Relaxed structures from a DFT study of InMe2Cl adsorbed on α-cristobalite SiO2(101) with 4.9 single silanols per nm²

They can include metastable forms and reference structures, such as a clean host or a free molecule. Learned potentials proposed many of the starting structures, and made any amorphous part.

A slab (C2ClH22InO64Si32), relaxed in r2SCAN+rVV10 with the first 40 atoms held:
122
Lattice="12.8567 0 0 -2.0524 12.6918 0 0 0 29" pbc="T T F"
H 7.08 2.814 5
H 3.353 5.987 5
H -0.375 9.16 5
H 8.755 12.333 5
H 1.73 0.184 5.474
H 10.859 3.357 5.474
H 7.132 6.53 5.474
H 3.405 9.703 5.474
O 5.86 1.102 6.332
O 2.133 4.275 6.332
O 11.262 7.448 6.332
O 7.535 10.621 6.332
Si 6.589 2.542 6.355
Si 2.862 5.715 6.355
Si -0.866 8.888 6.355
Si 8.264 12.061 6.355
Si 2.254 0.294 6.843
O 9.267 0.518 6.773
Si 11.383 3.467 6.843
O 5.539 3.691 6.773
Si 7.656 6.64 6.843
O 1.812 6.864 6.773
Si 3.929 9.813 6.843
O 10.941 10.037 6.773
O 0 2.816 6.898
O 9.129 5.989 6.898
O 5.402 9.162 6.898
O 1.675 12.335 6.898
Si 5.232 0.017 7.345
O 2.383 1.84 7.29
Si 1.505 3.19 7.345
O 11.512 5.013 7.29
Si 10.634 6.363 7.345
O 7.785 8.186 7.29
Si 6.907 9.536 7.345
O 4.058 11.358 7.29
O 7.806 2.577 7.414
O 4.078 5.75 7.414
O 0.351 8.923 7.414
O 9.48 12.096 7.414
Si 9.105 1.715 7.848
Si 10.783 11.239 7.849
O 10.404 2.677 7.865
Si 5.38 4.894 7.854
O 6.682 5.848 7.864
Si 1.645 8.064 7.851
O 2.953 9.014 7.865
O -0.775 12.198 7.861
O 5.253 0.657 8.826
O 1.535 3.839 8.82
O 10.622 7.01 8.823
O 6.945 10.155 8.835
O 8.914 1.109 9.334
O 1.396 7.489 9.339
O 10.615 10.666 9.346
O 5.216 4.33 9.362
O 0.038 2.196 10.211
O 5.438 8.536 10.248
Si 4.597 0.407 10.275
Si 0.847 3.597 10.252
O 9.185 5.399 10.31
Si 9.976 6.821 10.285
Si 6.274 9.923 10.283
O 1.777 11.674 10.255
O 3.577 1.614 10.616
O -0.163 4.811 10.581
O 8.976 8.026 10.644
O 5.275 11.159 10.588
Si 9.394 1.332 10.863
Si 5.648 4.556 10.907
Si 1.917 7.673 10.861
Si 11.091 10.908 10.876
O 3.384 7.026 10.998
O 10.868 0.74 11.125
O -0.303 10.282 11.141
O 9.501 2.915 11.175
O 7.122 3.948 11.204
O -1.629 12.483 11.216
O 5.76 6.116 11.296
O 2.059 9.233 11.252
O 5.764 0.439 11.398
Si 12.413 1.141 11.351
O 1.997 3.59 11.39
Si 8.683 4.283 11.358
O 11.166 6.82 11.375
Si 4.893 7.482 11.354
O 7.403 9.923 11.439
Si 1.25 10.626 11.385
Si 3.329 2.745 11.749
Si -0.397 5.927 11.732
Si 5.031 12.26 11.749
O 8.345 0.585 11.84
O 4.587 3.759 11.83
O 0.896 6.889 11.847
Si 8.778 9.143 11.821
O 10.012 10.187 11.822
O -0.23 1.831 12.814
O 5.014 8.218 12.792
O 8.99 4.836 12.89
O 1.491 11.289 12.852
H 9.923 5.061 13.072
O -0.82 5.184 13.125
H 0.665 1.769 13.174
O 2.987 2.049 13.18
H 2.396 11.239 13.19
O 4.696 11.524 13.16
H -0.434 4.319 13.306
O 8.751 8.51 13.292
H 5.071 10.646 13.302
H 3.434 1.225 13.399
H 6.793 2.492 13.491
H 5.368 7.685 13.528
H 8.042 7.947 13.64
H 5.539 3.305 14.448
C 6.55 2.901 14.472
Cl 6.676 6.623 14.855
In 7.923 4.468 14.957
H 6.613 2.105 15.213
H 10.082 5.912 15.641
H 10.45 4.197 15.944
C 9.693 4.975 16.04
H 9.461 5.114 17.095

A slab (C2ClH22InO64Si32), relaxed in r2SCAN+rVV10 with the first 40 atoms held:
122
Lattice="12.8567 0 0 -2.0524 12.6918 0 0 0 29" pbc="T T F"
H 7.08 2.814 5
H 3.353 5.987 5
H -0.375 9.16 5
H 8.755 12.333 5
H 1.73 0.184 5.474
H 10.859 3.357 5.474
H 7.132 6.53 5.474
H 3.405 9.703 5.474
O 5.86 1.102 6.332
O 2.133 4.275 6.332
O 11.262 7.448 6.332
O 7.535 10.621 6.332
Si 6.589 2.542 6.355
Si 2.862 5.715 6.355
Si -0.866 8.888 6.355
Si 8.264 12.061 6.355
Si 2.254 0.294 6.843
O 9.267 0.518 6.773
Si 11.383 3.467 6.843
O 5.539 3.691 6.773
Si 7.656 6.64 6.843
O 1.812 6.864 6.773
Si 3.929 9.813 6.843
O 10.941 10.037 6.773
O 0 2.816 6.898
O 9.129 5.989 6.898
O 5.402 9.162 6.898
O 1.675 12.335 6.898
Si 5.232 0.017 7.345
O 2.383 1.84 7.29
Si 1.505 3.19 7.345
O 11.512 5.013 7.29
Si 10.634 6.363 7.345
O 7.785 8.186 7.29
Si 6.907 9.536 7.345
O 4.058 11.358 7.29
O 7.806 2.577 7.414
O 4.078 5.75 7.414
O 0.351 8.923 7.414
O 9.48 12.096 7.414
Si 9.108 1.72 7.849
Si 5.377 4.889 7.848
O 10.407 2.679 7.861
O 6.676 5.85 7.865
Si 1.653 8.067 7.854
O 2.955 9.02 7.864
Si 10.774 11.237 7.851
O -0.775 12.187 7.865
O 5.271 0.636 8.835
O 1.526 3.831 8.826
O 10.664 7.012 8.82
O 6.895 10.183 8.823
O 8.941 1.146 9.345
O 5.186 4.283 9.335
O 10.524 10.662 9.339
O 1.49 7.503 9.363
O 9.169 5.367 10.211
O 1.714 11.707 10.247
Si 4.601 0.403 10.283
O 0.104 2.154 10.255
Si 0.871 3.579 10.275
Si 9.978 6.769 10.253
O 5.462 8.569 10.309
Si 6.25 9.993 10.285
O 3.6 1.638 10.588
O -0.15 4.785 10.616
O 8.967 7.982 10.583
O 5.249 11.196 10.646
Si 9.417 1.387 10.876
Si 5.668 4.503 10.863
Si 1.923 7.728 10.908
Si 11.048 10.845 10.86
O -0.342 10.198 10.995
O 10.88 0.762 11.14
O 7.142 3.912 11.122
O 9.553 2.962 11.216
O 5.774 6.086 11.179
O 3.398 7.122 11.206
O 2.033 9.288 11.299
O -1.667 12.405 11.252
O 5.729 0.404 11.439
Si 12.433 1.106 11.384
O 2.038 3.611 11.397
Si 8.686 4.313 11.35
O 11.129 6.762 11.39
Si 4.959 7.456 11.359
O 7.441 9.994 11.374
Si 1.167 10.654 11.353
Si 3.357 2.739 11.749
Si -0.397 5.917 11.749
Si 8.734 9.1 11.732
O 8.339 0.665 11.821
O 4.619 3.755 11.84
O 0.862 6.93 11.83
O 10.027 10.061 11.847
Si 5.052 12.315 11.821
O 8.898 5.002 12.814
O 1.285 11.392 12.79
O -0.183 1.769 12.852
O 5.269 8.012 12.889
H 6.203 8.236 13.068
O 8.308 8.359 13.125
H 0.721 1.719 13.191
O 3.021 2.003 13.16
H 9.793 4.94 13.175
O -0.739 5.222 13.181
H 3.394 1.124 13.301
H 8.696 7.496 13.309
O 5.024 11.683 13.293
H -0.293 4.397 13.399
H 3.115 5.641 13.514
H 1.639 10.86 13.527
H 4.314 11.123 13.643
H 1.835 6.49 14.404
C 2.841 6.08 14.473
Cl 2.948 9.801 14.854
In 4.207 7.653 14.96
H 2.873 5.306 15.239
H 6.366 9.104 15.625
H 6.729 7.396 15.969
C 5.973 8.177 16.043
H 5.734 8.341 17.092

A slab (C2ClH22InO64Si32), relaxed in r2SCAN+rVV10 with the first 40 atoms held:
122
Lattice="12.8567 0 0 -2.0524 12.6918 0 0 0 29" pbc="T T F"
H 7.08 2.814 5
H 3.353 5.987 5
H -0.375 9.16 5
H 8.755 12.333 5
H 1.73 0.184 5.474
H 10.859 3.357 5.474
H 7.132 6.53 5.474
H 3.405 9.703 5.474
O 5.86 1.102 6.332
O 2.133 4.275 6.332
O 11.262 7.448 6.332
O 7.535 10.621 6.332
Si 6.589 2.542 6.355
Si 2.862 5.715 6.355
Si -0.866 8.888 6.355
Si 8.264 12.061 6.355
Si 2.254 0.294 6.843
O 9.267 0.518 6.773
Si 11.383 3.467 6.843
O 5.539 3.691 6.773
Si 7.656 6.64 6.843
O 1.812 6.864 6.773
Si 3.929 9.813 6.843
O 10.941 10.037 6.773
O 0 2.816 6.898
O 9.129 5.989 6.898
O 5.402 9.162 6.898
O 1.675 12.335 6.898
Si 5.232 0.017 7.345
O 2.383 1.84 7.29
Si 1.505 3.19 7.345
O 11.512 5.013 7.29
Si 10.634 6.363 7.345
O 7.785 8.186 7.29
Si 6.907 9.536 7.345
O 4.058 11.358 7.29
O 7.806 2.577 7.414
O 4.078 5.75 7.414
O 0.351 8.923 7.414
O 9.48 12.096 7.414
Si 9.108 1.72 7.849
Si 5.377 4.889 7.848
O 10.407 2.679 7.861
O 6.676 5.85 7.865
Si 1.653 8.067 7.854
O 2.955 9.021 7.864
Si 10.774 11.237 7.851
O -0.775 12.187 7.865
O 5.271 0.636 8.835
O 1.526 3.83 8.826
O 10.664 7.012 8.82
O 6.895 10.183 8.823
O 8.941 1.146 9.345
O 5.186 4.283 9.335
O 10.523 10.662 9.338
O 1.492 7.504 9.364
O 9.166 5.37 10.213
O 1.71 11.71 10.244
Si 4.599 0.405 10.282
O 0.099 2.157 10.256
Si 0.87 3.581 10.275
Si 9.976 6.771 10.253
O 5.458 8.571 10.309
Si 6.248 9.994 10.285
O 3.599 1.641 10.585
O -0.149 4.789 10.615
O 8.967 7.986 10.582
O 5.248 11.199 10.644
Si 9.416 1.389 10.876
Si 5.666 4.506 10.863
Si 1.922 7.731 10.91
Si 11.046 10.847 10.859
O -0.344 10.2 10.995
O 10.878 0.763 11.143
O 7.14 3.914 11.125
O 9.552 2.964 11.214
O 5.772 6.088 11.179
O 3.396 7.126 11.213
O -1.668 12.408 11.249
O 2.032 9.292 11.298
O 5.726 0.404 11.439
Si 12.432 1.107 11.385
O 2.036 3.611 11.398
Si 8.685 4.314 11.351
O 11.126 6.764 11.39
Si 4.958 7.459 11.361
O 7.439 9.995 11.375
Si 1.165 10.657 11.352
Si 3.356 2.74 11.748
Si -0.398 5.92 11.749
Si 8.733 9.103 11.732
O 8.337 0.668 11.821
O 4.617 3.757 11.84
O 0.86 6.935 11.831
O 10.025 10.064 11.847
Si 5.05 12.317 11.82
O 8.899 5.002 12.815
O 1.282 11.398 12.788
O -0.183 1.768 12.853
O 5.273 8.017 12.89
H 6.208 8.239 13.065
O 8.308 8.361 13.125
H 0.722 1.719 13.19
O 3.021 2.002 13.158
H 9.795 4.94 13.174
O -0.739 5.225 13.181
H 3.392 1.121 13.296
H 8.695 7.498 13.31
O 5.025 11.684 13.292
H -0.29 4.402 13.401
H 1.637 10.869 13.526
H 3.174 5.616 13.569
H 4.311 11.13 13.645
H 1.863 6.519 14.355
C 2.859 6.103 14.492
Cl 2.943 9.822 14.859
In 4.219 7.683 14.968
H 2.844 5.366 15.293
H 6.376 9.152 15.593
H 6.74 7.456 15.99
C 5.983 8.238 16.038
H 5.741 8.434 17.081

A slab (C2ClH22InO64Si32), relaxed in r2SCAN+rVV10 with the first 40 atoms held:
122
Lattice="12.8567 0 0 -2.0524 12.6918 0 0 0 29" pbc="T T F"
H 7.08 2.814 5
H 3.353 5.987 5
H -0.375 9.16 5
H 8.755 12.333 5
H 1.73 0.184 5.474
H 10.859 3.357 5.474
H 7.132 6.53 5.474
H 3.405 9.703 5.474
O 5.86 1.102 6.332
O 2.133 4.275 6.332
O 11.262 7.448 6.332
O 7.535 10.621 6.332
Si 6.589 2.542 6.355
Si 2.862 5.715 6.355
Si -0.866 8.888 6.355
Si 8.264 12.061 6.355
Si 2.254 0.294 6.843
O 9.267 0.518 6.773
Si 11.383 3.467 6.843
O 5.539 3.691 6.773
Si 7.656 6.64 6.843
O 1.812 6.864 6.773
Si 3.929 9.813 6.843
O 10.941 10.037 6.773
O 0 2.816 6.898
O 9.129 5.989 6.898
O 5.402 9.162 6.898
O 1.675 12.335 6.898
Si 5.232 0.017 7.345
O 2.383 1.84 7.29
Si 1.505 3.19 7.345
O 11.512 5.013 7.29
Si 10.634 6.363 7.345
O 7.785 8.186 7.29
Si 6.907 9.536 7.345
O 4.058 11.358 7.29
O 7.806 2.577 7.414
O 4.078 5.75 7.414
O 0.351 8.923 7.414
O 9.48 12.096 7.414
Si 5.373 4.888 7.85
Si 1.652 8.068 7.848
Si 10.775 11.239 7.85
Si 9.106 1.72 7.853
O 10.407 2.678 7.863
O 6.68 5.84 7.866
O 2.955 9.019 7.866
O -0.775 12.188 7.864
O 5.291 0.651 8.825
O 1.549 3.832 8.823
O 10.673 6.977 8.838
O 6.915 10.173 8.828
O 5.133 4.295 9.332
O 10.536 10.672 9.342
O 8.932 1.159 9.355
O 1.468 7.509 9.36
O 0.105 2.169 10.243
O 1.746 11.688 10.195
Si 4.629 0.385 10.268
Si 0.91 3.572 10.274
O 9.222 5.35 10.304
Si 10.037 6.748 10.3
O 5.551 8.482 10.286
Si 6.291 9.924 10.294
O 3.611 1.598 10.591
O -0.085 4.803 10.617
O 9.045 7.968 10.642
O 5.257 11.103 10.663
Si 9.409 1.354 10.891
Si 5.657 4.473 10.851
Si 1.987 7.75 10.87
Si 11.073 10.866 10.856
O 7.132 3.83 10.991
O -0.317 10.209 10.983
O 10.89 0.755 11.118
O 3.439 7.11 11.122
O 5.794 6.032 11.235
O -1.639 12.429 11.244
O 9.517 2.917 11.305
O 2.067 9.302 11.289
Si 1.194 10.669 11.326
O 5.765 0.362 11.412
Si 12.438 1.116 11.369
O 2.071 3.58 11.397
Si 8.641 4.27 11.356
O 11.213 6.74 11.417
Si 5.003 7.431 11.396
O 7.485 9.959 11.384
O 8.361 0.577 11.83
Si 3.378 2.692 11.758
O 4.648 3.694 11.849
Si -0.302 5.914 11.765
Si 8.791 9.1 11.775
Si 5.06 12.238 11.816
O 0.937 6.982 11.869
O 10.066 10.094 11.858
O 1.308 11.437 12.748
O -0.204 1.802 12.834
O 8.759 5.002 12.81
O 5.177 8.028 12.886
H 0.698 1.768 13.182
O 3.03 1.945 13.159
O -0.384 5.236 13.236
H 6.066 8.227 13.205
O 8.445 8.393 13.198
H 3.337 1.033 13.253
H -0.482 4.278 13.285
O 4.977 11.624 13.297
H 8.848 7.537 13.372
H 1.646 10.908 13.505
H 4.355 10.924 13.535
H 8.543 4.484 13.589
H 2.843 5.449 13.578
H -0.836 8.798 13.618
In 1.338 7.467 14.453
C -0.636 8.265 14.549
C 2.804 5.932 14.555
H 11.487 7.47 14.673
Cl 2.671 9.583 14.723
H 3.768 6.381 14.782
H 2.542 5.187 15.305
H -0.704 8.97 15.376
